Relaxed structures from a DFT study of an O vacancy holding one H in amorphous In-Ga-Zn oxide (In:Ga:Zn = 5:1:6)

They can include metastable forms and reference structures, such as a clean host or a free molecule. Learned potentials proposed many of the starting structures, and made any amorphous part.

A periodic cell (Ga6HIn30O89Zn36, charge +1), relaxed in HSE06:
162
Lattice="12.6607 0 0 0 12.6607 0 0 0 12.6607" pbc="T T T"
O 10.053 3.777 0.105
Zn 0.331 6.981 0.138
O 8.079 0.267 0.204
Zn 2.198 2.451 0.347
O 5.603 7.101 0.273
O 2.095 11.935 0.291
O 11.2 7.931 0.531
O 6.891 3.692 0.609
In 3.699 6.127 0.553
In 2.079 9.861 0.643
Zn 5.369 2.564 0.662
O 2.61 4.365 0.683
In 6.512 11.691 0.762
O 6.405 9.668 1.074
In 6.823 5.682 1.242
In 11.778 0.172 1.376
O 3.16 8.052 1.421
O 8.519 7.019 1.521
O 11.993 10.552 1.511
O 11.942 2.296 1.664
Zn 5.013 8.475 1.682
Zn 9.845 10.661 1.657
Ga 10.343 3.241 1.859
O 0.657 6.654 2.045
Zn 8.344 0.82 2.061
O 2.333 1.838 2.156
O 4.769 5.24 2.169
Zn 2.392 12.545 2.286
Zn 7.603 8.539 2.361
O 10.03 12.483 2.406
Zn 11.699 7.86 2.47
O 8.857 2.527 2.602
O 5.315 2.56 2.578
O 2.342 10.414 2.59
O 6.559 12.6 2.656
In 3.393 3.654 2.829
O 10.798 4.696 2.872
Zn 0.023 5.062 2.909
O 0.452 12.601 2.939
Zn 7.201 3.335 3.132
O 8.647 9.991 3.083
O 7.521 5.253 3.227
Zn 9.416 6.021 3.164
O 5.921 7.782 3.23
In 2.16 7.705 3.29
In 0.507 2.033 3.481
In 0.322 10.554 3.458
O 1.444 3.922 3.654
Zn 4.953 6.181 3.865
O 0.339 8.512 3.888
Zn 3.944 10.515 3.939
O 10.461 7.546 3.955
Zn 7.374 11.317 3.954
O 3.573 12.414 3.966
In 5.17 1.108 4.065
O 2.992 5.968 4.142
In 10.429 0.124 4.503
O 11.248 2.032 4.455
O 11.133 10.752 4.528
O 3.529 8.738 4.597
O 5.792 10.514 4.737
O 8.42 0.06 4.82
O 3.895 2.772 4.87
O 6.87 2.559 4.956
Zn 5.888 8.601 5.01
In 9.545 9.259 4.958
Zn 10.625 3.813 5.051
O 12.434 5.214 5.051
Zn 7.678 6.091 5.056
Ga 1.666 5.246 5.214
O 1.046 1.201 5.339
O 7.823 8.03 5.308
O 9.341 5.216 5.468
O 1.287 10.691 5.479
Zn 2.339 12.386 5.547
O 5.782 5.586 5.625
In 11.902 7.103 5.609
Zn 5.429 3.645 5.698
Ga 7.591 1.197 5.97
O 5.862 0.417 6.092
Zn 2.363 2.333 6.173
O 1.343 7.113 6.195
In 2.423 9.049 6.319
O 11.152 8.805 6.548
In 12.109 10.694 6.481
Zn 12.168 1.396 6.624
O 8.655 10.371 6.612
Zn 5.515 11.195 6.567
O 11.007 12.453 6.633
O 1.95 4.174 6.677
O 10.953 3.029 6.959
O 5.569 8.18 6.993
O 3.067 0.716 7.125
O 3.657 10.648 7.116
Ga 5.354 6.389 7.239
Zn 7.553 8.873 7.222
Zn 9.42 5.471 7.373
O 8.435 1.141 7.596
Zn 4.894 1.283 7.561
O 5.287 3.225 7.632
O 11.292 6.047 7.675
In 12.582 4.057 7.788
O 0.675 2.128 8.031
In 9.21 11.848 7.971
Zn 3.338 4.146 8.111
O 3.759 6.014 8.054
Zn 1.703 6.742 8.136
O 8.639 7.438 8.095
O 2.6 8.453 8.338
O 6.194 10.531 8.284
O 0.518 10.922 8.321
O 8.477 4.086 8.391
In 10.669 8.102 8.528
In 2.825 11.941 8.648
In 9.819 2.482 8.667
Ga 6.697 3.845 8.718
O 6.278 5.665 8.728
In 4.568 9.245 8.747
O 1.103 5.202 9.133
O 10.322 10.088 9.148
O 4.813 0.492 9.329
O 0.012 7.864 9.286
O 10.674 0.117 9.387
Ga 11.74 11.3 9.445
Zn 1.583 2.021 9.654
O 11.351 3.78 9.693
O 3.141 3.28 9.787
Zn 4.528 6.347 9.891
In 7.694 6.86 9.854
In 11.898 5.891 9.981
O 5.65 7.897 9.992
In 1.365 9.292 9.951
O 8.228 11.728 9.975
O 3.219 10.38 10.055
In 6.152 11.726 10.057
O 2.07 0.284 10.319
O 6.473 3.081 10.348
O 10.191 6.958 10.345
Zn 4.709 2.242 10.421
O 9.39 2.133 10.716
Zn 8.976 10.012 10.694
H 6.095 10.125 11.044
O 12.616 10.729 10.957
In 1.913 4.565 11.114
O 3.25 6.124 11.209
In 9.535 0.116 11.349
O 8.149 8.416 11.283
O 0.948 2.652 11.499
In 11.524 2.89 11.614
In 8.164 3.557 11.649
O 8.006 5.659 11.565
Zn 0.684 12.459 11.565
Zn 3.494 0.03 11.735
O 0.088 5.4 11.799
Zn 6.253 8.638 11.817
O 5.292 12.204 11.933
O 11.603 0.657 12.033
O 1.153 8.628 12.032
O 3.98 1.944 12.231
In 9.477 7.08 12.318
O 9.902 10.734 12.305
Zn 11.667 9.716 12.387
